Relaxed surfaces of Ni5AsZn2B2 (P4/mbm)

Miller indices refer to the conventional cell with roughly a = 8.6 Å, c = 2.9 Å. A slab's termination, or an adsorbate's site, needn't be the most stable one. Unless it was free, the lattice is the bulk crystal's, which may come from another functional.

A (110) slab (8 As, 16 B, 40 Ni and 16 Zn atoms), relaxed in r2SCAN:
80
Lattice="5.7142 0 0 0 12.1767 0 0 0 26.1567" pbc="T T F"
As 2.857 6.162 7.027
As 0 12.103 7.027
Zn 2.857 3.009 8.085
Zn 0 3.08 8.085
Ni 1.601 7.855 8.052
Ni 4.113 7.855 8.052
Ni 1.256 10.41 8.052
Ni 4.458 10.41 8.052
B 0 8.969 8.499
B 2.857 9.296 8.499
Ni 1.299 0.95 8.755
Ni 4.415 0.95 8.755
Ni 1.558 5.138 8.755
Ni 4.157 5.138 8.755
Zn 0 6.964 9.805
Zn 2.857 11.301 9.805
B 2.857 1.49 9.874
B 0 4.599 9.874
B 0 1.527 10.147
Ni 1.429 3.044 10.127
Ni 4.286 3.044 10.127
B 2.857 4.561 10.147
Zn 2.857 6.976 10.09
Ni 1.429 9.133 10.139
Ni 4.286 9.133 10.139
Zn 0 11.289 10.09
Ni 1.551 0.881 11.32
Ni 4.164 0.881 11.32
Ni 1.307 5.207 11.32
Ni 4.408 5.207 11.32
B 0 9.073 11.556
B 2.857 9.192 11.556
Zn 0 3.002 12.161
Zn 2.857 3.087 12.161
Ni 1.487 7.867 12.252
Ni 4.228 7.867 12.252
Ni 1.37 10.398 12.252
Ni 4.344 10.398 12.252
As 0 0.074 13.029
As 2.857 6.014 13.029
As 0 6.163 13.128
As 2.857 12.103 13.128
Ni 1.487 1.779 13.904
Ni 4.228 1.779 13.904
Ni 1.37 4.309 13.904
Ni 4.344 4.309 13.904
Zn 0 9.09 13.996
Zn 2.857 9.175 13.996
B 0 2.985 14.601
B 2.857 3.104 14.601
Ni 1.551 6.97 14.837
Ni 4.164 6.97 14.837
Ni 1.307 11.295 14.837
Ni 4.408 11.295 14.837
Ni 1.429 3.044 16.018
Ni 4.286 3.044 16.018
B 0 7.615 16.009
Ni 1.429 9.133 16.03
Ni 4.286 9.133 16.03
B 2.857 10.65 16.009
Zn 2.857 0.888 16.066
Zn 0 5.201 16.066
B 2.857 7.578 16.283
B 0 10.687 16.283
Zn 0 0.875 16.352
Zn 2.857 5.213 16.352
Ni 1.299 7.039 17.402
Ni 4.415 7.039 17.402
Ni 1.558 11.226 17.402
Ni 4.157 11.226 17.402
B 0 2.88 17.657
B 2.857 3.208 17.657
Ni 1.601 1.767 18.105
Ni 4.113 1.767 18.105
Ni 1.256 4.321 18.105
Ni 4.458 4.321 18.105
Zn 2.857 9.097 18.071
Zn 0 9.168 18.071
As 2.857 0.074 19.13
As 0 6.015 19.13

A (110) slab with H added as an adsorbate (16 As, 32 B, 1 H, 80 Ni and 32 Zn atoms), relaxed in r2SCAN with the first 84 atoms held:
161
Lattice="11.4284 0 0 0 12.1767 0 0 0 26.1567" pbc="T T F"
As 2.857 6.162 5.777
As 8.571 6.162 5.777
As 0 12.103 5.777
As 5.714 12.103 5.777
Zn 2.857 3.009 6.835
Zn 8.571 3.009 6.835
Zn 0 3.08 6.835
Zn 5.714 3.08 6.835
Ni 1.601 7.855 6.802
Ni 4.113 7.855 6.802
Ni 7.315 7.855 6.802
Ni 9.827 7.855 6.802
Ni 1.256 10.41 6.802
Ni 4.458 10.41 6.802
Ni 6.97 10.41 6.802
Ni 10.172 10.41 6.802
B 0 8.969 7.249
B 5.714 8.969 7.249
B 2.857 9.296 7.249
B 8.571 9.296 7.249
Ni 1.299 0.95 7.505
Ni 4.415 0.95 7.505
Ni 7.014 0.95 7.505
Ni 10.129 0.95 7.505
Ni 1.558 5.138 7.505
Ni 4.157 5.138 7.505
Ni 7.272 5.138 7.505
Ni 9.871 5.138 7.505
B 2.857 1.49 8.624
B 8.571 1.49 8.624
B 0 4.599 8.624
B 5.714 4.599 8.624
Zn 0 6.964 8.555
Zn 5.714 6.964 8.555
Zn 2.857 11.301 8.555
Zn 8.571 11.301 8.555
Zn 2.857 6.976 8.84
Zn 8.571 6.976 8.84
Zn 0 11.289 8.84
Zn 5.714 11.289 8.84
B 0 1.527 8.897
B 5.714 1.527 8.897
Ni 1.429 3.044 8.877
Ni 4.286 3.044 8.877
Ni 7.143 3.044 8.877
Ni 10 3.044 8.877
B 2.857 4.561 8.897
B 8.571 4.561 8.897
Ni 1.429 9.133 8.889
Ni 4.286 9.133 8.889
Ni 7.143 9.133 8.889
Ni 10 9.133 8.889
Ni 1.551 0.881 10.07
Ni 4.164 0.881 10.07
Ni 7.265 0.881 10.07
Ni 9.878 0.881 10.07
Ni 1.307 5.207 10.07
Ni 4.408 5.207 10.07
Ni 7.021 5.207 10.07
Ni 10.122 5.207 10.07
B 0 9.073 10.306
B 5.714 9.073 10.306
B 2.857 9.192 10.306
B 8.571 9.192 10.306
Zn 0 3.002 10.911
Zn 5.714 3.002 10.911
Zn 2.857 3.087 10.911
Zn 8.571 3.087 10.911
Ni 1.487 7.867 11.002
Ni 4.228 7.867 11.002
Ni 7.201 7.867 11.002
Ni 9.942 7.867 11.002
Ni 1.37 10.398 11.002
Ni 4.344 10.398 11.002
Ni 7.085 10.398 11.002
Ni 10.058 10.398 11.002
As 0 0.074 11.779
As 5.714 0.074 11.779
As 2.857 6.014 11.779
As 8.571 6.014 11.779
As 0 6.163 11.878
As 5.714 6.163 11.878
As 2.857 12.103 11.878
As 8.571 12.103 11.878
Ni 1.353 4.309 12.647
Ni 4.361 4.309 12.647
Ni 1.48 1.778 12.675
Ni 4.235 1.778 12.675
Ni 7.184 1.78 12.66
Ni 9.959 1.78 12.66
Ni 7.066 4.31 12.655
Ni 10.077 4.31 12.655
Zn 0.002 9.089 12.743
Zn 5.712 9.089 12.743
Zn 2.857 9.173 12.745
Zn 8.571 9.176 12.741
B 2.857 3.117 13.329
B 8.571 3.108 13.321
B 0.01 2.987 13.397
B 5.704 2.987 13.397
Ni 1.548 6.972 13.586
Ni 4.166 6.972 13.586
Ni 7.263 6.969 13.581
Ni 9.88 6.969 13.581
Ni 1.31 11.289 13.584
Ni 4.405 11.289 13.584
Ni 7.017 11.297 13.584
Ni 10.125 11.297 13.584
Zn 2.857 0.873 14.819
Zn 8.571 0.879 14.81
Ni 7.181 3.048 14.765
Ni 9.962 3.048 14.765
Ni 1.485 3.071 14.783
Ni 4.229 3.071 14.783
Zn 0.01 5.188 14.829
Zn 5.704 5.188 14.829
B 5.719 7.613 14.755
B 11.423 7.613 14.755
Ni 1.429 9.128 14.777
Ni 4.285 9.128 14.777
Ni 7.143 9.134 14.771
Ni 9.999 9.134 14.771
B 2.857 10.641 14.762
B 8.571 10.652 14.752
B 2.857 7.564 15.049
B 8.571 7.589 15.019
B 0.002 10.684 15.027
B 5.712 10.684 15.027
Zn 0.002 0.89 15.065
Zn 5.712 0.89 15.065
Zn 2.857 5.227 15.082
Zn 8.571 5.224 15.091
Ni 7.025 7.046 16.145
Ni 10.118 7.046 16.145
Ni 7.269 11.226 16.144
Ni 9.873 11.226 16.144
Ni 1.28 7.039 16.152
Ni 4.434 7.039 16.152
Ni 1.556 11.213 16.152
Ni 4.159 11.213 16.152
B 5.723 2.869 16.395
B 11.419 2.869 16.395
B 8.571 3.197 16.428
B 2.857 3.233 16.52
Ni 1.581 1.737 16.83
Ni 4.133 1.737 16.83
Ni 7.313 1.751 16.843
Ni 9.83 1.751 16.843
Ni 6.984 4.324 16.845
Ni 10.159 4.324 16.845
Zn 2.857 9.084 16.821
Zn 8.571 9.108 16.817
Zn 5.719 9.166 16.819
Zn 11.424 9.166 16.819
Ni 1.209 4.313 16.911
Ni 4.506 4.313 16.911
H 2.857 4.095 17.563
As 2.857 0.06 17.872
As 8.571 0.06 17.879
As 5.752 6.035 17.887
As 11.39 6.035 17.887

A (110) slab with H added as an adsorbate (16 As, 32 B, 1 H, 80 Ni and 32 Zn atoms), relaxed in r2SCAN with the first 84 atoms held:
161
Lattice="11.4284 0 0 0 12.1767 0 0 0 26.1567" pbc="T T F"
As 2.857 6.162 5.777
As 8.571 6.162 5.777
As 0 12.103 5.777
As 5.714 12.103 5.777
Zn 2.857 3.009 6.835
Zn 8.571 3.009 6.835
Zn 0 3.08 6.835
Zn 5.714 3.08 6.835
Ni 1.601 7.855 6.802
Ni 4.113 7.855 6.802
Ni 7.315 7.855 6.802
Ni 9.827 7.855 6.802
Ni 1.256 10.41 6.802
Ni 4.458 10.41 6.802
Ni 6.97 10.41 6.802
Ni 10.172 10.41 6.802
B 0 8.969 7.249
B 5.714 8.969 7.249
B 2.857 9.296 7.249
B 8.571 9.296 7.249
Ni 1.299 0.95 7.505
Ni 4.415 0.95 7.505
Ni 7.014 0.95 7.505
Ni 10.129 0.95 7.505
Ni 1.558 5.138 7.505
Ni 4.157 5.138 7.505
Ni 7.272 5.138 7.505
Ni 9.871 5.138 7.505
B 2.857 1.49 8.624
B 8.571 1.49 8.624
B 0 4.599 8.624
B 5.714 4.599 8.624
Zn 0 6.964 8.555
Zn 5.714 6.964 8.555
Zn 2.857 11.301 8.555
Zn 8.571 11.301 8.555
Zn 2.857 6.976 8.84
Zn 8.571 6.976 8.84
Zn 0 11.289 8.84
Zn 5.714 11.289 8.84
B 0 1.527 8.897
B 5.714 1.527 8.897
Ni 1.429 3.044 8.877
Ni 4.286 3.044 8.877
Ni 7.143 3.044 8.877
Ni 10 3.044 8.877
B 2.857 4.561 8.897
B 8.571 4.561 8.897
Ni 1.429 9.133 8.889
Ni 4.286 9.133 8.889
Ni 7.143 9.133 8.889
Ni 10 9.133 8.889
Ni 1.551 0.881 10.07
Ni 4.164 0.881 10.07
Ni 7.265 0.881 10.07
Ni 9.878 0.881 10.07
Ni 1.307 5.207 10.07
Ni 4.408 5.207 10.07
Ni 7.021 5.207 10.07
Ni 10.122 5.207 10.07
B 0 9.073 10.306
B 5.714 9.073 10.306
B 2.857 9.192 10.306
B 8.571 9.192 10.306
Zn 0 3.002 10.911
Zn 5.714 3.002 10.911
Zn 2.857 3.087 10.911
Zn 8.571 3.087 10.911
Ni 1.487 7.867 11.002
Ni 4.228 7.867 11.002
Ni 7.201 7.867 11.002
Ni 9.942 7.867 11.002
Ni 1.37 10.398 11.002
Ni 4.344 10.398 11.002
Ni 7.085 10.398 11.002
Ni 10.058 10.398 11.002
As 0 0.074 11.779
As 5.714 0.074 11.779
As 2.857 6.014 11.779
As 8.571 6.014 11.779
As 0 6.163 11.878
As 5.714 6.163 11.878
As 2.857 12.103 11.878
As 8.571 12.103 11.878
Ni 1.359 4.305 12.637
Ni 4.359 4.306 12.645
Ni 7.07 4.306 12.645
Ni 10.07 4.305 12.637
Ni 1.487 1.773 12.678
Ni 4.225 1.776 12.658
Ni 7.203 1.776 12.658
Ni 9.942 1.773 12.678
Zn 0 9.095 12.739
Zn 2.869 9.189 12.745
Zn 8.559 9.189 12.745
Zn 5.714 9.115 12.751
B 2.862 3.117 13.333
B 8.567 3.117 13.333
B 0 2.986 13.373
B 5.714 2.976 13.363
Ni 1.561 6.964 13.58
Ni 4.172 6.996 13.579
Ni 7.256 6.996 13.579
Ni 9.867 6.964 13.58
Ni 1.335 11.334 13.617
Ni 4.399 11.338 13.634
Ni 7.029 11.338 13.634
Ni 10.094 11.334 13.617
B 0 7.609 14.744
Ni 4.274 3.049 14.766
Ni 7.154 3.049 14.766
Ni 1.464 3.079 14.767
Ni 9.964 3.079 14.767
Zn 0 5.208 14.798
Zn 5.714 5.207 14.805
B 5.714 7.641 14.755
Ni 1.442 9.124 14.757
Ni 9.986 9.124 14.757
Ni 4.292 9.159 14.791
Ni 7.136 9.159 14.791
B 2.826 10.66 14.809
B 8.603 10.66 14.809
Zn 2.829 0.885 14.865
Zn 8.599 0.885 14.865
B 0 10.6 14.875
Zn 0 0.945 15.042
B 2.866 7.583 15.024
B 8.563 7.583 15.024
Zn 2.872 5.232 15.095
Zn 8.557 5.232 15.095
B 5.714 10.728 15.101
Zn 5.714 0.875 15.162
Ni 1.304 7.041 16.145
Ni 4.421 7.045 16.145
Ni 7.008 7.045 16.145
Ni 10.124 7.041 16.145
Ni 1.383 11.202 16.215
Ni 4.089 11.219 16.191
Ni 7.34 11.219 16.191
Ni 10.046 11.202 16.215
B 0 2.936 16.397
B 5.714 2.885 16.408
B 2.849 3.242 16.414
B 8.579 3.242 16.414
Ni 1.257 4.376 16.846
Ni 10.171 4.376 16.846
Zn 0 9.084 16.839
Zn 2.844 9.085 16.816
Zn 8.584 9.085 16.816
Zn 5.714 9.174 16.834
Ni 1.578 1.816 16.863
Ni 4.092 1.796 16.866
Ni 7.336 1.796 16.866
Ni 9.851 1.816 16.863
Ni 4.462 4.337 16.851
Ni 6.966 4.337 16.851
H 0 10.942 17.231
As 2.822 0.12 17.882
As 8.606 0.12 17.882
As 5.714 6.03 17.879
As 0 6.055 17.901

A (110) slab with H added as an adsorbate (16 As, 32 B, 1 H, 80 Ni and 32 Zn atoms), relaxed in r2SCAN with the first 84 atoms held:
161
Lattice="11.4284 0 0 0 12.1767 0 0 0 26.1567" pbc="T T F"
As 2.857 6.162 5.777
As 8.571 6.162 5.777
As 0 12.103 5.777
As 5.714 12.103 5.777
Zn 2.857 3.009 6.835
Zn 8.571 3.009 6.835
Zn 0 3.08 6.835
Zn 5.714 3.08 6.835
Ni 1.601 7.855 6.802
Ni 4.113 7.855 6.802
Ni 7.315 7.855 6.802
Ni 9.827 7.855 6.802
Ni 1.256 10.41 6.802
Ni 4.458 10.41 6.802
Ni 6.97 10.41 6.802
Ni 10.172 10.41 6.802
B 0 8.969 7.249
B 5.714 8.969 7.249
B 2.857 9.296 7.249
B 8.571 9.296 7.249
Ni 1.299 0.95 7.505
Ni 4.415 0.95 7.505
Ni 7.014 0.95 7.505
Ni 10.129 0.95 7.505
Ni 1.558 5.138 7.505
Ni 4.157 5.138 7.505
Ni 7.272 5.138 7.505
Ni 9.871 5.138 7.505
B 2.857 1.49 8.624
B 8.571 1.49 8.624
B 0 4.599 8.624
B 5.714 4.599 8.624
Zn 0 6.964 8.555
Zn 5.714 6.964 8.555
Zn 2.857 11.301 8.555
Zn 8.571 11.301 8.555
Zn 2.857 6.976 8.84
Zn 8.571 6.976 8.84
Zn 0 11.289 8.84
Zn 5.714 11.289 8.84
B 0 1.527 8.897
B 5.714 1.527 8.897
Ni 1.429 3.044 8.877
Ni 4.286 3.044 8.877
Ni 7.143 3.044 8.877
Ni 10 3.044 8.877
B 2.857 4.561 8.897
B 8.571 4.561 8.897
Ni 1.429 9.133 8.889
Ni 4.286 9.133 8.889
Ni 7.143 9.133 8.889
Ni 10 9.133 8.889
Ni 1.551 0.881 10.07
Ni 4.164 0.881 10.07
Ni 7.265 0.881 10.07
Ni 9.878 0.881 10.07
Ni 1.307 5.207 10.07
Ni 4.408 5.207 10.07
Ni 7.021 5.207 10.07
Ni 10.122 5.207 10.07
B 0 9.073 10.306
B 5.714 9.073 10.306
B 2.857 9.192 10.306
B 8.571 9.192 10.306
Zn 0 3.002 10.911
Zn 5.714 3.002 10.911
Zn 2.857 3.087 10.911
Zn 8.571 3.087 10.911
Ni 1.487 7.867 11.002
Ni 4.228 7.867 11.002
Ni 7.201 7.867 11.002
Ni 9.942 7.867 11.002
Ni 1.37 10.398 11.002
Ni 4.344 10.398 11.002
Ni 7.085 10.398 11.002
Ni 10.058 10.398 11.002
As 0 0.074 11.779
As 5.714 0.074 11.779
As 2.857 6.014 11.779
As 8.571 6.014 11.779
As 0 6.163 11.878
As 5.714 6.163 11.878
As 2.857 12.103 11.878
As 8.571 12.103 11.878
Ni 1.475 1.784 12.651
Ni 4.239 1.784 12.651
Ni 7.198 1.779 12.657
Ni 9.944 1.779 12.657
Ni 1.362 4.311 12.661
Ni 4.353 4.311 12.661
Ni 7.075 4.31 12.651
Ni 10.068 4.31 12.651
Zn 0.002 9.102 12.747
Zn 5.712 9.102 12.747
Zn 2.857 9.184 12.74
Zn 8.571 9.183 12.743
B 2.857 3.11 13.33
B 8.571 3.11 13.334
B 0.001 2.985 13.369
B 5.713 2.985 13.369
Ni 1.548 6.976 13.58
Ni 4.166 6.976 13.58
Ni 7.264 6.979 13.582
Ni 9.879 6.979 13.582
Ni 1.312 11.335 13.635
Ni 4.403 11.335 13.635
Ni 7.015 11.307 13.595
Ni 10.128 11.307 13.595
Zn 2.857 0.903 14.792
Zn 8.571 0.889 14.828
Ni 1.459 3.041 14.775
Ni 4.255 3.041 14.775
Ni 7.162 3.049 14.767
Ni 9.98 3.049 14.767
Zn 5.717 5.2 14.803
Zn 11.425 5.2 14.803
B 0 7.625 14.752
B 5.714 7.625 14.752
Ni 1.441 9.134 14.773
Ni 4.273 9.134 14.773
Ni 7.146 9.139 14.778
Ni 9.996 9.139 14.778
B 2.857 10.658 14.767
B 8.571 10.659 14.759
B 2.857 7.577 15.027
B 8.571 7.585 15.026
B 5.717 10.686 15.043
B 11.426 10.686 15.043
Zn 0.005 0.886 15.122
Zn 5.709 0.886 15.122
Zn 2.857 5.229 15.096
Zn 8.571 5.223 15.088
Ni 1.294 7.035 16.143
Ni 4.42 7.035 16.143
Ni 7.014 7.044 16.145
Ni 10.129 7.044 16.145
Ni 1.545 11.183 16.19
Ni 4.169 11.183 16.19
Ni 7.275 11.225 16.16
Ni 9.867 11.225 16.16
B 5.721 2.909 16.391
B 11.422 2.909 16.391
B 8.571 3.227 16.419
B 2.857 3.255 16.425
Ni 6.978 4.349 16.849
Ni 10.165 4.349 16.849
Ni 1.245 4.359 16.845
Ni 4.469 4.359 16.845
Zn 2.857 9.059 16.825
Zn 8.571 9.097 16.822
Zn 0.004 9.158 16.824
Zn 5.71 9.158 16.824
Ni 1.586 1.826 16.883
Ni 4.129 1.826 16.883
Ni 7.314 1.787 16.861
Ni 9.828 1.787 16.861
As 2.857 0.115 17.799
As 8.571 0.09 17.88
As 5.723 6.04 17.888
As 11.42 6.04 17.888
H 2.857 11.868 19.245

A (110) slab with CO added as an adsorbate (16 As, 32 B, 1 C, 80 Ni, 1 O and 32 Zn atoms), relaxed in r2SCAN with the first 84 atoms held:
162
Lattice="11.4284 0 0 0 12.1767 0 0 0 26.1567" pbc="T T F"
As 2.857 6.162 5.777
As 8.571 6.162 5.777
As 0 12.103 5.777
As 5.714 12.103 5.777
Zn 2.857 3.009 6.835
Zn 8.571 3.009 6.835
Zn 0 3.08 6.835
Zn 5.714 3.08 6.835
Ni 1.601 7.855 6.802
Ni 4.113 7.855 6.802
Ni 7.315 7.855 6.802
Ni 9.827 7.855 6.802
Ni 1.256 10.41 6.802
Ni 4.458 10.41 6.802
Ni 6.97 10.41 6.802
Ni 10.172 10.41 6.802
B 0 8.969 7.249
B 5.714 8.969 7.249
B 2.857 9.296 7.249
B 8.571 9.296 7.249
Ni 1.299 0.95 7.505
Ni 4.415 0.95 7.505
Ni 7.014 0.95 7.505
Ni 10.129 0.95 7.505
Ni 1.558 5.138 7.505
Ni 4.157 5.138 7.505
Ni 7.272 5.138 7.505
Ni 9.871 5.138 7.505
B 2.857 1.49 8.624
B 8.571 1.49 8.624
B 0 4.599 8.624
B 5.714 4.599 8.624
Zn 0 6.964 8.555
Zn 5.714 6.964 8.555
Zn 2.857 11.301 8.555
Zn 8.571 11.301 8.555
Zn 2.857 6.976 8.84
Zn 8.571 6.976 8.84
Zn 0 11.289 8.84
Zn 5.714 11.289 8.84
B 0 1.527 8.897
B 5.714 1.527 8.897
Ni 1.429 3.044 8.877
Ni 4.286 3.044 8.877
Ni 7.143 3.044 8.877
Ni 10 3.044 8.877
B 2.857 4.561 8.897
B 8.571 4.561 8.897
Ni 1.429 9.133 8.889
Ni 4.286 9.133 8.889
Ni 7.143 9.133 8.889
Ni 10 9.133 8.889
Ni 1.551 0.881 10.07
Ni 4.164 0.881 10.07
Ni 7.265 0.881 10.07
Ni 9.878 0.881 10.07
Ni 1.307 5.207 10.07
Ni 4.408 5.207 10.07
Ni 7.021 5.207 10.07
Ni 10.122 5.207 10.07
B 0 9.073 10.306
B 5.714 9.073 10.306
B 2.857 9.192 10.306
B 8.571 9.192 10.306
Zn 0 3.002 10.911
Zn 5.714 3.002 10.911
Zn 2.857 3.087 10.911
Zn 8.571 3.087 10.911
Ni 1.487 7.867 11.002
Ni 4.228 7.867 11.002
Ni 7.201 7.867 11.002
Ni 9.942 7.867 11.002
Ni 1.37 10.398 11.002
Ni 4.344 10.398 11.002
Ni 7.085 10.398 11.002
Ni 10.058 10.398 11.002
As 0 0.074 11.779
As 5.714 0.074 11.779
As 2.857 6.014 11.779
As 8.571 6.014 11.779
As 0 6.163 11.878
As 5.714 6.163 11.878
As 2.857 12.103 11.878
As 8.571 12.103 11.878
Ni 4.262 1.778 12.629
Ni 7.167 1.778 12.629
Ni 4.377 4.31 12.633
Ni 7.051 4.31 12.633
Ni 1.402 1.777 12.733
Ni 10.026 1.777 12.733
Ni 1.325 4.292 12.669
Ni 10.103 4.292 12.67
Zn 0 9.094 12.735
Zn 5.714 9.098 12.743
Zn 2.87 9.183 12.74
Zn 8.558 9.183 12.74
B 2.897 3.098 13.253
B 8.531 3.098 13.253
B 5.714 2.985 13.367
Ni 1.564 6.989 13.574
Ni 4.177 6.992 13.587
Ni 7.251 6.992 13.588
Ni 9.864 6.989 13.575
Ni 1.315 11.301 13.574
Ni 4.418 11.327 13.599
Ni 7.01 11.327 13.599
Ni 10.113 11.301 13.574
B 0 3.036 13.669
Zn 0 5.251 14.735
B 0 7.644 14.735
Zn 2.845 0.868 14.845
Zn 8.583 0.868 14.845
Ni 4.305 3.029 14.769
Ni 7.123 3.029 14.769
Ni 1.714 3.074 14.793
Ni 9.714 3.073 14.794
B 5.714 7.643 14.761
Ni 1.436 9.144 14.755
Ni 9.993 9.144 14.755
Ni 4.297 9.171 14.783
Ni 7.132 9.171 14.783
B 2.855 10.665 14.757
B 8.573 10.665 14.757
Zn 0 0.913 14.943
Zn 5.714 5.213 14.851
B 2.865 7.61 15.025
B 8.563 7.61 15.025
B 0 10.68 15.002
Zn 2.934 5.276 15.116
Zn 8.495 5.276 15.116
B 5.714 10.736 15.076
Zn 5.714 0.871 15.259
B 0 3.151 15.92
Ni 1.297 7.075 16.138
Ni 10.132 7.075 16.138
Ni 1.527 11.224 16.138
Ni 9.901 11.223 16.138
Ni 4.42 7.087 16.163
Ni 7.008 7.087 16.163
Ni 4.115 11.256 16.163
Ni 7.313 11.256 16.163
B 5.714 2.799 16.48
B 2.799 3.265 16.494
B 8.63 3.266 16.495
Ni 1.254 4.467 16.762
Ni 10.175 4.467 16.763
Zn 2.849 9.121 16.818
Zn 8.58 9.121 16.818
Zn 0 9.189 16.813
Zn 5.714 9.218 16.832
Ni 3.968 1.804 16.869
Ni 7.461 1.804 16.869
Ni 1.294 1.874 16.938
Ni 10.135 1.874 16.939
Ni 4.466 4.288 16.888
Ni 6.962 4.288 16.888
As 2.768 0.107 17.859
As 8.661 0.108 17.859
As 5.714 6.006 17.855
As 0 6.092 17.891
C 0.001 1.71 18.346
O 0.002 1.69 19.504

A (110) slab with CO added as an adsorbate (16 As, 32 B, 1 C, 80 Ni, 1 O and 32 Zn atoms), relaxed in r2SCAN with the first 84 atoms held:
162
Lattice="11.4284 0 0 0 12.1767 0 0 0 26.1567" pbc="T T F"
As 2.857 6.162 5.777
As 8.571 6.162 5.777
As 0 12.103 5.777
As 5.714 12.103 5.777
Zn 2.857 3.009 6.835
Zn 8.571 3.009 6.835
Zn 0 3.08 6.835
Zn 5.714 3.08 6.835
Ni 1.601 7.855 6.802
Ni 4.113 7.855 6.802
Ni 7.315 7.855 6.802
Ni 9.827 7.855 6.802
Ni 1.256 10.41 6.802
Ni 4.458 10.41 6.802
Ni 6.97 10.41 6.802
Ni 10.172 10.41 6.802
B 0 8.969 7.249
B 5.714 8.969 7.249
B 2.857 9.296 7.249
B 8.571 9.296 7.249
Ni 1.299 0.95 7.505
Ni 4.415 0.95 7.505
Ni 7.014 0.95 7.505
Ni 10.129 0.95 7.505
Ni 1.558 5.138 7.505
Ni 4.157 5.138 7.505
Ni 7.272 5.138 7.505
Ni 9.871 5.138 7.505
B 2.857 1.49 8.624
B 8.571 1.49 8.624
B 0 4.599 8.624
B 5.714 4.599 8.624
Zn 0 6.964 8.555
Zn 5.714 6.964 8.555
Zn 2.857 11.301 8.555
Zn 8.571 11.301 8.555
Zn 2.857 6.976 8.84
Zn 8.571 6.976 8.84
Zn 0 11.289 8.84
Zn 5.714 11.289 8.84
B 0 1.527 8.897
B 5.714 1.527 8.897
Ni 1.429 3.044 8.877
Ni 4.286 3.044 8.877
Ni 7.143 3.044 8.877
Ni 10 3.044 8.877
B 2.857 4.561 8.897
B 8.571 4.561 8.897
Ni 1.429 9.133 8.889
Ni 4.286 9.133 8.889
Ni 7.143 9.133 8.889
Ni 10 9.133 8.889
Ni 1.551 0.881 10.07
Ni 4.164 0.881 10.07
Ni 7.265 0.881 10.07
Ni 9.878 0.881 10.07
Ni 1.307 5.207 10.07
Ni 4.408 5.207 10.07
Ni 7.021 5.207 10.07
Ni 10.122 5.207 10.07
B 0 9.073 10.306
B 5.714 9.073 10.306
B 2.857 9.192 10.306
B 8.571 9.192 10.306
Zn 0 3.002 10.911
Zn 5.714 3.002 10.911
Zn 2.857 3.087 10.911
Zn 8.571 3.087 10.911
Ni 1.487 7.867 11.002
Ni 4.228 7.867 11.002
Ni 7.201 7.867 11.002
Ni 9.942 7.867 11.002
Ni 1.37 10.398 11.002
Ni 4.344 10.398 11.002
Ni 7.085 10.398 11.002
Ni 10.058 10.398 11.002
As 0 0.074 11.779
As 5.714 0.074 11.779
As 2.857 6.014 11.779
As 8.571 6.014 11.779
As 0 6.163 11.878
As 5.714 6.163 11.878
As 2.857 12.103 11.878
As 8.571 12.103 11.878
Ni 1.513 1.783 12.649
Ni 7.204 1.78 12.648
Ni 9.919 1.779 12.646
Ni 4.222 1.789 12.7
Ni 1.378 4.309 12.665
Ni 4.336 4.316 12.688
Ni 7.087 4.314 12.655
Ni 10.051 4.31 12.651
Zn 0.003 9.082 12.742
Zn 5.711 9.087 12.74
Zn 2.858 9.166 12.742
Zn 8.575 9.172 12.741
B 5.72 2.988 13.339
B 11.417 2.972 13.318
B 2.863 3.11 13.399
B 8.564 3.108 13.364
Ni 1.557 6.954 13.587
Ni 4.172 6.95 13.603
Ni 7.27 6.96 13.582
Ni 9.88 6.954 13.587
Ni 1.308 11.28 13.581
Ni 4.403 11.292 13.585
Ni 7.02 11.29 13.582
Ni 10.123 11.28 13.578
B 8.573 10.638 14.748
Zn 2.853 0.887 14.791
Zn 8.567 0.884 14.807
Ni 1.369 3.026 14.761
Ni 7.127 3.044 14.765
Ni 10.006 3.042 14.763
Ni 4.355 3.094 14.836
Zn 0.003 5.194 14.824
B 0.004 7.598 14.756
B 5.717 7.609 14.754
Ni 1.433 9.112 14.773
Ni 4.284 9.126 14.771
Ni 7.141 9.126 14.765
Ni 10.004 9.117 14.773
B 2.854 10.633 14.752
Zn 5.686 5.21 14.882
B 2.865 7.556 15.046
B 8.583 7.573 15.025
B 0 10.664 15.02
B 5.711 10.677 15.025
Zn 5.719 0.859 15.09
Zn 11.401 0.852 15.071
Zn 2.867 5.19 15.088
Zn 8.565 5.2 15.129
Ni 1.303 7.017 16.148
Ni 7.028 7.041 16.128
Ni 1.55 11.199 16.145
Ni 4.147 11.214 16.145
Ni 7.276 11.214 16.141
Ni 9.873 11.212 16.142
Ni 10.136 7.026 16.153
Ni 4.433 7.058 16.174
B 2.83 3.071 16.309
B 5.69 2.819 16.434
B 0.001 2.854 16.412
B 8.565 3.216 16.421
Ni 1.562 1.681 16.826
Ni 4.103 1.661 16.832
Ni 7.321 1.751 16.847
Ni 9.823 1.753 16.847
Zn 0.002 9.148 16.816
Zn 2.861 9.082 16.823
Zn 8.572 9.087 16.814
Zn 5.72 9.17 16.816
Ni 1.293 4.274 16.853
Ni 6.912 4.282 16.85
Ni 10.195 4.296 16.856
Ni 4.311 4.203 17.093
As 2.828 0.007 17.898
As 8.573 0.056 17.873
As 0.021 5.99 17.87
As 5.783 6.038 17.87
C 3.602 4.236 18.721
O 3.222 4.196 19.796
